Relaxed structures from a DFT study of gaseous IrHCl3; name: trichlorohydridoiridium

They can include metastable forms and fragments. An ion may have rearranged or come apart. Learned potentials proposed many of the starting structures.

The neutral form of IrHCl3 (3 Cl, 1 H and 1 Ir atoms, doublet), relaxed in ωB97X-D3(BJ):
5
pbc="F F F"
Ir 0.053 0.164 0.231
H 0.787 -0.776 -0.705
Cl 0.985 1.983 -0.642
Cl 0.027 -1.298 1.904
Cl -1.853 -0.073 -0.788

The cation of IrHCl3 (3 Cl, 1 H and 1 Ir atoms, charge +1, singlet), relaxed in ωB97X-D3(BJ):
5
pbc="F F F"
Ir -0.146 0.136 0.128
H 0.786 -0.738 -0.694
Cl 0.986 1.896 -0.261
Cl 0.21 -0.973 1.909
Cl -1.836 -0.321 -1.081

The anion of IrHCl3 (3 Cl, 1 H and 1 Ir atoms, charge -1, singlet), relaxed in ωB97X-D3(BJ):
5
pbc="F F F"
Ir 0.381 0.009 -0.125
H -0.47 1.27 -0.059
Cl -0.055 -0.306 -2.384
Cl 1.343 0.416 1.948
Cl -1.2 -1.389 0.62
